Relaxed structures from a DFT study of these cases:
- MoOF4 adsorbed on a full inhibitor layer of acetic acid (bound by AcOH + OH* → C2H3O2* + H2O; 5.4 per nm²) on amorphous Al2O3 with 7.2 OH per nm²
- the reaction [C2H3O2]* + MoOF4 → F* + [C2H3O2]MoOF3* at a full inhibitor layer of acetic acid (bound by AcOH + OH* → C2H3O2* + H2O; 5.4 per nm²) on amorphous Al2O3 with 7.2 OH per nm²
- the reaction MoOF4 → MoOF3* + F* at a full inhibitor layer of acetic acid (bound by AcOH + OH* → C2H3O2* + H2O; 5.4 per nm²) on amorphous Al2O3 with 7.2 OH per nm²
- the reaction O-H* + MoOF4 → O-MoOF3* + HF at a full inhibitor layer of acetic acid (bound by AcOH + OH* → C2H3O2* + H2O; 5.4 per nm²) on amorphous Al2O3 with 7.2 OH per nm²
- MoOF4 adsorbed on a full inhibitor layer of acetic acid (bound by AcOH + OH* → C2H3O2* + H2O; 5.4 per nm²), less one molecule per cell, on amorphous Al2O3 with 7.2 OH per nm²
- the reaction [C2H3O2]* + MoOF4 → F* + [C2H3O2]MoOF3* at a full inhibitor layer of acetic acid (bound by AcOH + OH* → C2H3O2* + H2O; 5.4 per nm²), less one molecule per cell, on amorphous Al2O3 with 7.2 OH per nm²
- the reaction MoOF4 → MoOF3* + F* at a full inhibitor layer of acetic acid (bound by AcOH + OH* → C2H3O2* + H2O; 5.4 per nm²), less one molecule per cell, on amorphous Al2O3 with 7.2 OH per nm²
- the reaction O-H* + MoOF4 → O-MoOF3* + HF at a full inhibitor layer of acetic acid (bound by AcOH + OH* → C2H3O2* + H2O; 5.4 per nm²), less one molecule per cell, on amorphous Al2O3 with 7.2 OH per nm²

They can include metastable forms and reference structures, such as a clean host or a free molecule. Learned potentials proposed many of the starting structures, and made any amorphous part.

A slab (Al36C12F4H26MoO68), relaxed in r2SCAN+rVV10 with the first 52 atoms held:
147
Lattice="10.3634 0 0 -0.0736 10.699 0 0 0 30" pbc="T T F"
H 0.559 4.656 6
H 9.607 0.713 6.199
H 5.632 10.403 6.731
O 0.467 5.129 6.829
O 9.748 10.666 6.761
H 9.216 6.821 7.071
O 5.081 10.394 7.52
H 5.85 3.325 7.611
H 1.074 0.032 7.696
O 8.667 6.339 7.703
O 9.895 2.857 7.856
O 7.309 9.059 7.923
O 7.394 1.112 8.008
O 5.21 2.731 8.013
O 2.407 3.369 8.13
Al 9.449 4.684 8.081
Al 1.776 5.05 8.104
O 2.843 6.349 8.106
Al 8.641 10.293 8.097
O 1.708 0.529 8.281
Al 1.059 2.227 8.485
Al 5.694 1.061 8.626
O 7.882 4.029 8.639
O 9.609 8.793 8.656
Al 8.473 2.212 8.85
Al 5.698 9.097 8.78
Al 8.071 7.672 8.858
O 3.776 9.044 9.201
Al 3.864 3.176 9.336
O 0.419 4.942 9.326
O 9.387 0.712 9.424
Al 3.141 7.388 9.432
O 4.031 1.361 9.509
O 6.329 7.542 9.528
Al 2.936 10.63 9.5
O 5.972 10.427 9.972
Al 6.879 4.149 10.114
O 0.801 2.328 10.245
O 5.134 4.168 10.174
Al 10.305 8.272 10.16
O 1.593 7.613 10.329
O 9.011 7.104 10.36
O 7.605 2.534 10.503
O 2.728 4.054 10.619
Al 0.226 0.58 10.739
O 4.096 6.629 10.674
Al 0.954 4.024 10.781
O 1.936 10.629 10.955
O 7.274 5.504 11.122
Al 5.875 6.843 11.183
O 9.971 9.604 11.252
Al 4.009 4.947 11.604
Al 5.918 10.083 11.625
Al 8.886 5.925 11.686
O 10.057 4.551 11.901
Al 8.049 1.892 12.084
Al 1.94 7.337 12.122
O 6.451 8.44 12.123
O 9.718 1.288 12.21
O 6.911 0.605 12.514
O 2.532 5.754 12.638
O 5.32 5.91 12.636
O 4.454 10.542 12.582
O 0.273 7.504 12.723
Al 2.531 10.514 12.654
O 4.367 3.658 12.94
Al 10.014 9.166 12.933
O 2.732 8.658 13.029
O 7.661 3.249 13.125
O 2.348 1.471 13.333
O 8.62 5.933 13.436
O 0.844 10.272 13.543
Al 0.383 1.265 13.716
Al 6.036 3.567 13.738
Al 9.492 4.319 13.765
Al 5.664 0.463 13.88
Al 6.876 8.488 13.921
O 8.708 8.619 13.988
Al 3.557 2.489 14.098
O 0.136 2.916 14.204
Al 2.135 5.23 14.263
Al 5.266 6.25 14.336
O 5.066 8.023 14.315
O 5.327 2.048 14.44
Al 9.759 6.966 14.428
O 0.482 5.526 14.52
Al 3.537 8.683 14.594
O 6.68 10.068 14.75
O 2.607 3.707 14.991
O 6.096 4.81 15.015
F 6.924 7.01 14.967
O 9.43 0.903 15.143
O 3.942 10.385 15.089
O 3.556 6.076 15.17
O 0.641 8.125 15.334
O 8.701 4.023 15.43
H 1.959 3.327 15.644
Al 8.069 10.58 15.737
Al 9.664 2.598 15.852
Al 7.654 5.3 15.939
O 3.383 1.573 16.005
O 8.955 6.602 16.075
C 3.762 0.426 16.173
O 2.663 8.31 16.16
C 1.361 8.272 16.325
H 8.642 7.439 16.459
O 7.13 0.968 16.792
O 0.845 2.765 16.753
F 5.112 7.109 16.94
O 8.3 9.231 16.886
F 1.775 5.732 17.058
Mo 3.594 6.04 17.098
O 8.713 2.373 17.46
O 4.191 4.551 17.495
H 4.601 9.684 17.468
C 3.957 10.558 17.518
O 6.986 5.194 17.581
C 7.633 1.775 17.651
C 0.847 8.432 17.7
H 0.441 9.447 17.781
O 1.182 0.899 17.929
C 1.128 2.112 17.88
H 0.054 7.705 17.866
H 3.002 10.309 17.983
H 4.481 0.645 18.121
C 8.269 9.425 18.21
H 1.634 8.319 18.438
H 6.807 7.885 18.461
H 5.982 2.639 18.613
C 7.598 5.161 18.748
F 3.363 6.868 18.743
O 8.705 10.424 18.739
C 6.849 2.033 18.888
H 2.291 3.571 18.886
O 8.806 5.13 18.895
C 7.677 8.289 18.978
C 1.373 3.004 19.058
H 0.557 3.723 19.144
H 8.415 7.485 19.05
H 6.499 1.09 19.303
H 7.455 2.564 19.616
H 5.743 4.636 19.731
C 6.646 5.213 19.921
H 1.476 2.416 19.967
H 7.424 8.615 19.984
H 6.337 6.25 20.072
H 7.141 4.869 20.826

A slab (Al36C12H26O67), relaxed in r2SCAN+rVV10 with the first 52 atoms held:
141
Lattice="10.3634 0 0 -0.0736 10.699 0 0 0 27.5" pbc="T T F"
H 0.559 4.656 6
H 9.607 0.713 6.199
H 5.632 10.403 6.731
O 0.467 5.129 6.829
O 9.748 10.666 6.761
H 9.216 6.821 7.071
O 5.081 10.394 7.52
H 5.85 3.325 7.611
H 1.074 0.032 7.696
O 8.667 6.339 7.703
O 9.895 2.857 7.856
O 7.309 9.059 7.923
O 7.394 1.112 8.008
O 5.21 2.731 8.013
O 2.407 3.369 8.13
Al 9.449 4.684 8.081
Al 1.776 5.05 8.104
O 2.843 6.349 8.106
Al 8.641 10.293 8.097
O 1.708 0.529 8.281
Al 1.059 2.227 8.485
Al 5.694 1.061 8.626
O 7.882 4.029 8.639
O 9.609 8.793 8.656
Al 8.473 2.212 8.85
Al 5.698 9.097 8.78
Al 8.071 7.672 8.858
O 3.776 9.044 9.201
Al 3.864 3.176 9.336
O 0.419 4.942 9.326
O 9.387 0.712 9.424
Al 3.141 7.388 9.432
O 4.031 1.361 9.509
O 6.329 7.542 9.528
Al 2.936 10.63 9.5
O 5.972 10.427 9.972
Al 6.879 4.149 10.114
O 0.801 2.328 10.245
O 5.134 4.168 10.174
Al 10.305 8.272 10.16
O 1.593 7.613 10.329
O 9.011 7.104 10.36
O 7.605 2.534 10.503
O 2.728 4.054 10.619
Al 0.226 0.58 10.739
O 4.096 6.629 10.674
Al 0.954 4.024 10.781
O 1.936 10.629 10.955
O 7.274 5.504 11.122
Al 5.875 6.843 11.183
O 9.971 9.604 11.252
Al 4.009 4.947 11.604
Al 5.891 10.151 11.624
Al 8.891 5.905 11.669
O 10.038 4.526 11.906
Al 8.073 1.896 12.085
Al 2.003 7.331 12.116
O 6.403 8.5 12.12
O 9.737 1.285 12.235
O 6.905 0.643 12.524
O 2.441 5.676 12.549
O 5.285 5.942 12.627
O 4.459 10.621 12.575
Al 2.575 10.474 12.685
O 0.339 7.504 12.756
O 4.428 3.64 12.895
Al 10.074 9.149 12.931
O 2.895 8.612 13.042
O 7.708 3.248 13.156
O 2.355 1.483 13.319
O 8.59 5.931 13.413
O 0.888 10.26 13.543
Al 0.451 1.276 13.717
Al 6.06 3.556 13.706
Al 9.482 4.312 13.78
Al 6.941 8.615 13.849
Al 5.65 0.482 13.926
O 8.714 8.586 13.935
Al 3.555 2.528 14.07
O 0.16 2.925 14.234
Al 2.135 5.385 14.271
Al 5.098 6.175 14.335
Al 9.685 6.957 14.427
O 5.33 2.084 14.487
O 0.437 5.537 14.597
O 5.491 7.884 14.589
Al 3.67 8.356 14.672
O 3.422 6.508 14.832
O 6.8 10.174 14.757
O 2.727 3.847 14.95
O 6.114 4.869 14.945
O 4.139 10.254 15.072
O 9.557 0.919 15.263
O 0.456 8.067 15.438
O 8.706 4.009 15.504
H 2.095 3.541 15.664
Al 8.147 10.637 15.81
O 3.295 1.4 15.899
Al 9.78 2.64 15.907
O 8.434 6.683 15.868
Al 7.521 5.154 16.017
C 3.786 0.292 16.095
O 2.498 8.589 16.061
H 8.226 7.511 16.346
C 1.387 7.999 16.27
O 0.974 3.03 16.739
O 8.353 9.181 16.85
O 7.304 0.972 16.993
O 5.72 6.587 17.171
C 1.239 7.23 17.54
H 4.372 9.494 17.501
C 3.971 10.503 17.482
O 8.894 2.415 17.57
H 2.06 6.512 17.618
H 0.289 6.702 17.566
O 6.953 4.83 17.696
C 7.834 1.802 17.813
H 4.77 0.497 17.916
C 1.584 3.058 17.913
C 5.983 5.673 17.958
C 8.724 9.279 18.119
H 3.055 10.565 18.07
O 2.443 3.888 18.151
H 0.851 1.09 18.446
H 1.32 7.917 18.387
H 8.578 7.169 18.534
O 9.328 10.242 18.553
C 1.179 2.015 18.917
H 6.106 2.357 18.894
H 4.408 4.74 18.998
H 7.2 8.125 19.032
C 8.292 8.124 18.978
C 7.123 2.024 19.105
C 5.217 5.443 19.22
H 0.324 2.393 19.482
H 7.068 1.073 19.639
H 2 1.844 19.611
H 4.763 6.373 19.558
H 7.636 2.77 19.703
H 5.852 5.014 19.994
H 8.716 8.217 19.974

A slab (Al36C12F4H26MoO68), relaxed in r2SCAN+rVV10 with the first 52 atoms held:
147
Lattice="10.3634 0 0 -0.0736 10.699 0 0 0 30" pbc="T T F"
H 0.559 4.656 6
H 9.607 0.713 6.199
H 5.632 10.403 6.731
O 0.467 5.129 6.829
O 9.748 10.666 6.761
H 9.216 6.821 7.071
O 5.081 10.394 7.52
H 5.85 3.325 7.611
H 1.074 0.032 7.696
O 8.667 6.339 7.703
O 9.895 2.857 7.856
O 7.309 9.059 7.923
O 7.394 1.112 8.008
O 5.21 2.731 8.013
O 2.407 3.369 8.13
Al 9.449 4.684 8.081
Al 1.776 5.05 8.104
O 2.843 6.349 8.106
Al 8.641 10.293 8.097
O 1.708 0.529 8.281
Al 1.059 2.227 8.485
Al 5.694 1.061 8.626
O 7.882 4.029 8.639
O 9.609 8.793 8.656
Al 8.473 2.212 8.85
Al 5.698 9.097 8.78
Al 8.071 7.672 8.858
O 3.776 9.044 9.201
Al 3.864 3.176 9.336
O 0.419 4.942 9.326
O 9.387 0.712 9.424
Al 3.141 7.388 9.432
O 4.031 1.361 9.509
O 6.329 7.542 9.528
Al 2.936 10.63 9.5
O 5.972 10.427 9.972
Al 6.879 4.149 10.114
O 0.801 2.328 10.245
O 5.134 4.168 10.174
Al 10.305 8.272 10.16
O 1.593 7.613 10.329
O 9.011 7.104 10.36
O 7.605 2.534 10.503
O 2.728 4.054 10.619
Al 0.226 0.58 10.739
O 4.096 6.629 10.674
Al 0.954 4.024 10.781
O 1.936 10.629 10.955
O 7.274 5.504 11.122
Al 5.875 6.843 11.183
O 9.971 9.604 11.252
Al 4.009 4.947 11.604
Al 5.867 10.146 11.629
Al 8.907 5.883 11.667
O 10.046 4.482 11.929
Al 8.056 1.861 12.079
Al 1.984 7.31 12.105
O 6.369 8.492 12.128
O 9.745 1.307 12.252
O 6.858 0.643 12.541
O 2.438 5.669 12.552
O 5.264 5.958 12.617
O 4.415 10.588 12.574
O 0.308 7.465 12.716
Al 2.542 10.433 12.708
O 4.518 3.629 12.816
Al 10.049 9.105 12.922
O 2.864 8.572 13.057
O 7.739 3.21 13.159
O 2.356 1.422 13.396
O 8.572 5.885 13.392
O 0.844 10.226 13.561
Al 0.369 1.217 13.785
Al 6.107 3.502 13.756
Al 9.412 4.264 13.829
Al 3.574 2.572 13.874
Al 6.913 8.556 13.854
O 8.683 8.56 13.912
Al 5.56 0.421 13.958
Al 2.11 5.393 14.272
Al 5.121 6.117 14.324
O 0.257 2.899 14.411
Al 9.614 6.912 14.433
O 5.234 2.047 14.476
O 0.403 5.507 14.6
O 5.493 7.81 14.634
Al 3.66 8.3 14.673
O 6.741 10.118 14.745
H 1.616 3.326 14.759
O 2.567 3.741 14.776
O 6.125 4.832 14.935
O 3.437 6.432 14.865
O 9.36 0.952 15.136
O 4.144 10.129 15.084
O 0.403 8.035 15.4
O 8.61 3.897 15.487
O 8.321 6.639 15.778
Al 8.08 10.596 15.77
Al 9.738 2.591 16.021
O 2.45 8.508 16.054
Al 7.48 5.054 16.224
C 1.297 8.021 16.274
H 8.205 7.397 16.373
C 4.156 10.606 16.37
O 3.816 1.013 16.603
O 0.745 1.557 16.892
O 8.328 9.187 16.857
O 7.232 0.926 16.97
H 5.546 9.075 16.97
F 0.199 3.953 17.187
O 6.15 6.073 17.338
O 6.416 3.934 17.429
C 4.754 9.689 17.399
H 0.167 6.777 17.575
C 1.023 7.445 17.623
O 8.704 2.388 17.71
C 5.769 4.959 17.81
F 8.716 5.154 17.843
H 3.98 9.018 17.773
C 7.642 1.689 17.883
H 1.956 10.344 17.885
H 1.902 6.916 17.99
C 1.114 1.553 18.09
C 8.623 9.332 18.143
H 3.818 4.27 18.212
H 5.136 10.28 18.227
H 0.806 8.258 18.322
C 1.88 0.399 18.649
O 9.216 10.31 18.567
C 4.602 4.832 18.726
H 8.493 7.253 18.677
H 5.837 1.615 18.945
H 2.84 0.743 19.029
O 0.859 2.462 18.954
Mo 9.748 3.937 19.034
H 4.227 5.809 19.019
H 7.046 8.169 18.963
C 8.135 8.222 19.024
C 6.897 1.723 19.166
H 1.296 0.002 19.48
H 4.888 4.26 19.609
O 0.494 5.015 19.63
H 7.086 2.628 19.73
H 7.239 0.867 19.754
F 8.249 4.581 19.994
H 8.448 8.39 20.05
F 9.454 2.693 20.398

A slab (Al36C10F4H24MoO67), relaxed in r2SCAN+rVV10 with the first 52 atoms held:
142
Lattice="10.3634 0 0 -0.0736 10.699 0 0 0 27.5" pbc="T T F"
H 0.559 4.656 6
H 9.607 0.713 6.199
H 5.632 10.403 6.731
O 0.467 5.129 6.829
O 9.748 10.666 6.761
H 9.216 6.821 7.071
O 5.081 10.394 7.52
H 5.85 3.325 7.611
H 1.074 0.032 7.696
O 8.667 6.339 7.703
O 9.895 2.857 7.856
O 7.309 9.059 7.923
O 7.394 1.112 8.008
O 5.21 2.731 8.013
O 2.407 3.369 8.13
Al 9.449 4.684 8.081
Al 1.776 5.05 8.104
O 2.843 6.349 8.106
Al 8.641 10.293 8.097
O 1.708 0.529 8.281
Al 1.059 2.227 8.485
Al 5.694 1.061 8.626
O 7.882 4.029 8.639
O 9.609 8.793 8.656
Al 8.473 2.212 8.85
Al 5.698 9.097 8.78
Al 8.071 7.672 8.858
O 3.776 9.044 9.201
Al 3.864 3.176 9.336
O 0.419 4.942 9.326
O 9.387 0.712 9.424
Al 3.141 7.388 9.432
O 4.031 1.361 9.509
O 6.329 7.542 9.528
Al 2.936 10.63 9.5
O 5.972 10.427 9.972
Al 6.879 4.149 10.114
O 0.801 2.328 10.245
O 5.134 4.168 10.174
Al 10.305 8.272 10.16
O 1.593 7.613 10.329
O 9.011 7.104 10.36
O 7.605 2.534 10.503
O 2.728 4.054 10.619
Al 0.226 0.58 10.739
O 4.096 6.629 10.674
Al 0.954 4.024 10.781
O 1.936 10.629 10.955
O 7.274 5.504 11.122
Al 5.875 6.843 11.183
O 9.971 9.604 11.252
Al 4.009 4.947 11.604
Al 5.896 10.174 11.636
Al 8.894 5.902 11.674
O 10.036 4.503 11.928
Al 8.073 1.859 12.104
Al 1.97 7.303 12.097
O 6.387 8.491 12.111
O 9.759 1.266 12.296
O 2.421 5.659 12.541
O 4.414 10.596 12.509
O 6.844 0.68 12.564
O 5.275 5.943 12.619
O 0.297 7.478 12.745
Al 2.567 10.403 12.672
O 4.531 3.639 12.813
Al 10.046 9.14 12.921
O 2.874 8.535 13.014
O 2.343 1.441 13.227
O 7.722 3.207 13.215
O 8.564 5.911 13.416
O 0.896 10.18 13.574
Al 3.513 2.582 13.776
Al 6.071 3.463 13.785
Al 9.447 4.284 13.797
Al 6.903 8.542 13.834
Al 0.482 1.179 13.871
O 8.69 8.595 13.935
Al 5.43 0.374 14.013
Al 2.09 5.399 14.263
Al 5.085 6.122 14.313
O 0.17 2.885 14.359
Al 9.652 6.958 14.424
O 5.12 2.036 14.513
O 0.387 5.512 14.596
O 5.466 7.809 14.601
H 1.513 3.326 14.67
O 2.488 3.716 14.696
Al 3.633 8.318 14.662
O 6.673 10.082 14.704
O 3.415 6.416 14.857
O 4.006 10.133 14.949
O 6.105 4.836 14.999
O 9.35 0.886 15.21
O 8.671 3.988 15.52
O 0.404 7.981 15.526
H 3.312 10.596 15.454
O 1.746 0.991 15.739
Al 7.989 10.559 15.746
O 8.237 6.752 15.779
Al 9.575 2.529 15.964
Al 7.535 5.149 16.072
O 2.487 8.496 16.092
H 8.207 7.51 16.395
C 1.286 8.224 16.385
O 7.041 0.876 16.849
C 1.654 1.66 16.794
O 8.258 9.199 16.897
O 0.687 2.461 17.038
F 4.365 4.164 17.008
F 5.085 6.729 17.122
H 3.692 1.765 17.381
O 8.519 2.374 17.55
C 7.516 1.651 17.746
C 2.727 1.523 17.832
O 6.843 4.94 17.797
C 0.926 8.254 17.833
H 0.476 9.225 18.049
O 8.989 5.312 18.131
H 0.201 7.471 18.053
H 2.772 0.479 18.152
C 8.39 9.432 18.197
Mo 4.51 5.438 18.328
H 1.812 8.136 18.449
O 2.922 5.876 18.502
C 7.911 5.027 18.614
O 8.938 10.427 18.633
H 2.542 2.167 18.688
H 6.839 8.057 18.728
C 6.793 1.699 19.047
H 5.997 2.442 18.979
H 8.481 7.486 19.008
C 7.827 8.358 19.074
H 6.333 0.734 19.248
F 4.631 4.037 19.547
F 5.315 6.463 19.655
H 7.472 1.974 19.848
C 7.717 4.801 20.078
H 7.787 8.696 20.106
H 6.783 4.308 20.322
H 8.569 4.228 20.441
H 7.735 5.774 20.574

A slab (Al36C10F4H24MoO67), relaxed in r2SCAN+rVV10 with the first 52 atoms held:
142
Lattice="10.3634 0 0 -0.0736 10.699 0 0 0 27.5" pbc="T T F"
H 0.559 4.656 6
H 9.607 0.713 6.199
H 5.632 10.403 6.731
O 0.467 5.129 6.829
O 9.748 10.666 6.761
H 9.216 6.821 7.071
O 5.081 10.394 7.52
H 5.85 3.325 7.611
H 1.074 0.032 7.696
O 8.667 6.339 7.703
O 9.895 2.857 7.856
O 7.309 9.059 7.923
O 7.394 1.112 8.008
O 5.21 2.731 8.013
O 2.407 3.369 8.13
Al 9.449 4.684 8.081
Al 1.776 5.05 8.104
O 2.843 6.349 8.106
Al 8.641 10.293 8.097
O 1.708 0.529 8.281
Al 1.059 2.227 8.485
Al 5.694 1.061 8.626
O 7.882 4.029 8.639
O 9.609 8.793 8.656
Al 8.473 2.212 8.85
Al 5.698 9.097 8.78
Al 8.071 7.672 8.858
O 3.776 9.044 9.201
Al 3.864 3.176 9.336
O 0.419 4.942 9.326
O 9.387 0.712 9.424
Al 3.141 7.388 9.432
O 4.031 1.361 9.509
O 6.329 7.542 9.528
Al 2.936 10.63 9.5
O 5.972 10.427 9.972
Al 6.879 4.149 10.114
O 0.801 2.328 10.245
O 5.134 4.168 10.174
Al 10.305 8.272 10.16
O 1.593 7.613 10.329
O 9.011 7.104 10.36
O 7.605 2.534 10.503
O 2.728 4.054 10.619
Al 0.226 0.58 10.739
O 4.096 6.629 10.674
Al 0.954 4.024 10.781
O 1.936 10.629 10.955
O 7.274 5.504 11.122
Al 5.875 6.843 11.183
O 9.971 9.604 11.252
Al 4.009 4.947 11.604
Al 5.888 10.172 11.631
Al 8.895 5.907 11.682
O 10.033 4.499 11.924
Al 8.073 1.852 12.095
Al 1.974 7.292 12.1
O 6.395 8.503 12.11
O 9.757 1.268 12.29
O 4.412 10.597 12.509
O 6.845 0.671 12.56
O 2.431 5.652 12.553
O 5.269 5.945 12.627
O 0.29 7.457 12.723
Al 2.563 10.389 12.674
O 4.542 3.607 12.761
Al 10.04 9.115 12.92
O 2.869 8.535 13.021
O 2.341 1.422 13.249
O 7.735 3.194 13.206
O 8.561 5.897 13.427
O 0.879 10.175 13.567
Al 3.53 2.571 13.741
Al 6.073 3.453 13.739
Al 0.47 1.174 13.843
Al 9.456 4.276 13.787
Al 6.913 8.583 13.834
O 8.692 8.557 13.947
Al 5.448 0.381 14.005
Al 2.116 5.401 14.286
Al 5.11 6.134 14.336
O 0.189 2.875 14.355
Al 9.667 6.927 14.438
O 5.126 2.036 14.495
O 0.403 5.485 14.57
O 5.493 7.828 14.591
H 1.568 3.317 14.672
O 2.531 3.706 14.686
Al 3.655 8.315 14.666
O 6.7 10.123 14.732
O 6.095 4.793 14.946
O 3.435 6.439 14.851
O 4.033 10.132 14.943
O 9.365 0.893 15.243
O 0.494 7.966 15.447
O 8.687 3.982 15.517
H 3.365 10.57 15.491
O 1.674 0.947 15.767
Al 7.979 10.608 15.819
Al 9.622 2.547 15.946
O 8.408 6.659 15.882
Al 7.498 5.13 16.029
O 2.527 8.524 16.116
H 8.196 7.485 16.36
C 1.328 8.19 16.354
C 1.62 1.518 16.861
O 8.233 9.182 16.889
O 7.09 0.949 16.959
O 0.833 2.554 17.053
F 1.828 5.241 17.077
O 5.654 6.515 17.153
O 8.694 2.359 17.567
O 6.946 4.814 17.715
C 7.616 1.767 17.793
C 0.927 8.121 17.789
H 3.451 1.423 17.92
H 0.093 7.435 17.916
H 2.471 10.615 17.865
C 2.45 0.993 17.99
C 5.997 5.674 17.986
F 9.902 4.788 18.093
H 0.608 9.115 18.112
C 8.435 9.33 18.192
H 1.775 7.82 18.4
F 2.949 3.608 18.638
Mo 1.26 4.389 18.628
H 8.273 7.228 18.634
O 8.964 10.319 18.665
H 5.862 2.286 18.848
H 2.031 1.24 18.961
H 6.844 8.184 18.979
C 7.935 8.189 19.03
C 6.892 2.006 19.071
C 5.404 5.587 19.358
H 5.004 4.587 19.523
H 4.617 6.325 19.482
H 6.874 1.07 19.632
H 7.38 2.785 19.647
F 0.651 3.053 19.748
O 1.506 5.592 19.746
H 6.191 5.746 20.098
H 8.263 8.308 20.059

A slab (Al36C10H24O66), relaxed in r2SCAN+rVV10 with the first 52 atoms held:
136
Lattice="10.3634 0 0 -0.0736 10.699 0 0 0 27.5" pbc="T T F"
H 0.559 4.656 6
H 9.607 0.713 6.199
H 5.632 10.403 6.731
O 0.467 5.129 6.829
O 9.748 10.666 6.761
H 9.216 6.821 7.071
O 5.081 10.394 7.52
H 5.85 3.325 7.611
H 1.074 0.032 7.696
O 8.667 6.339 7.703
O 9.895 2.857 7.856
O 7.309 9.059 7.923
O 7.394 1.112 8.008
O 5.21 2.731 8.013
O 2.407 3.369 8.13
Al 9.449 4.684 8.081
Al 1.776 5.05 8.104
O 2.843 6.349 8.106
Al 8.641 10.293 8.097
O 1.708 0.529 8.281
Al 1.059 2.227 8.485
Al 5.694 1.061 8.626
O 7.882 4.029 8.639
O 9.609 8.793 8.656
Al 8.473 2.212 8.85
Al 5.698 9.097 8.78
Al 8.071 7.672 8.858
O 3.776 9.044 9.201
Al 3.864 3.176 9.336
O 0.419 4.942 9.326
O 9.387 0.712 9.424
Al 3.141 7.388 9.432
O 4.031 1.361 9.509
O 6.329 7.542 9.528
Al 2.936 10.63 9.5
O 5.972 10.427 9.972
Al 6.879 4.149 10.114
O 0.801 2.328 10.245
O 5.134 4.168 10.174
Al 10.305 8.272 10.16
O 1.593 7.613 10.329
O 9.011 7.104 10.36
O 7.605 2.534 10.503
O 2.728 4.054 10.619
Al 0.226 0.58 10.739
O 4.096 6.629 10.674
Al 0.954 4.024 10.781
O 1.936 10.629 10.955
O 7.274 5.504 11.122
Al 5.875 6.843 11.183
O 9.971 9.604 11.252
Al 4.009 4.947 11.604
Al 5.891 10.172 11.639
Al 8.894 5.907 11.676
O 10.04 4.509 11.927
Al 8.074 1.852 12.105
Al 1.972 7.304 12.101
O 6.373 8.491 12.13
O 9.76 1.269 12.289
O 2.431 5.66 12.543
O 4.414 10.591 12.526
O 6.848 0.666 12.575
O 5.27 5.946 12.617
O 0.291 7.472 12.73
Al 2.562 10.402 12.672
O 4.532 3.627 12.796
Al 10.044 9.135 12.92
O 2.874 8.532 13.036
O 2.348 1.438 13.222
O 7.722 3.203 13.209
O 8.564 5.905 13.42
O 0.893 10.184 13.558
Al 3.519 2.575 13.767
Al 6.07 3.455 13.763
Al 9.463 4.287 13.788
Al 0.481 1.179 13.871
Al 6.902 8.551 13.852
O 8.686 8.584 13.93
Al 5.441 0.368 14.028
O 0.19 2.894 14.343
Al 2.104 5.391 14.261
Al 5.078 6.119 14.307
Al 9.654 6.953 14.422
O 5.126 2.033 14.512
O 0.404 5.515 14.59
H 1.524 3.322 14.665
O 2.506 3.711 14.7
O 5.484 7.792 14.652
Al 3.632 8.325 14.692
O 6.684 10.086 14.748
O 3.417 6.42 14.868
O 6.082 4.819 14.972
O 4.019 10.129 14.98
O 9.319 0.918 15.172
O 0.455 8.008 15.444
H 3.3 10.592 15.449
O 8.691 4.008 15.506
O 1.714 0.981 15.711
O 8.323 6.726 15.809
Al 8.02 10.555 15.783
Al 9.583 2.54 15.944
Al 7.518 5.152 16.02
O 2.495 8.47 16.143
C 1.333 7.999 16.341
H 8.269 7.48 16.429
C 1.634 1.648 16.77
O 8.371 9.187 16.904
O 7.095 0.809 16.982
O 0.694 2.477 17.012
H 3.677 1.658 17.356
O 8.522 2.426 17.511
O 6.763 5.097 17.629
C 7.507 1.74 17.75
H 0.109 6.871 17.702
C 1.042 7.428 17.69
C 2.699 1.478 17.81
H 1.868 6.777 17.979
C 8.927 9.539 18.063
H 2.683 0.441 18.151
O 9.67 10.499 18.157
H 1.006 8.245 18.415
H 2.54 2.147 18.651
H 5.886 2.698 18.678
C 7.501 5.325 18.696
O 8.712 5.471 18.65
C 6.699 2.029 18.971
H 8.757 7.644 19.06
C 8.519 8.695 19.231
H 7.434 8.765 19.344
H 6.26 1.114 19.364
H 7.31 2.53 19.717
H 5.829 4.835 19.975
C 6.724 5.454 19.978
H 6.402 6.495 20.067
H 9.009 9.046 20.135
H 7.361 5.223 20.828
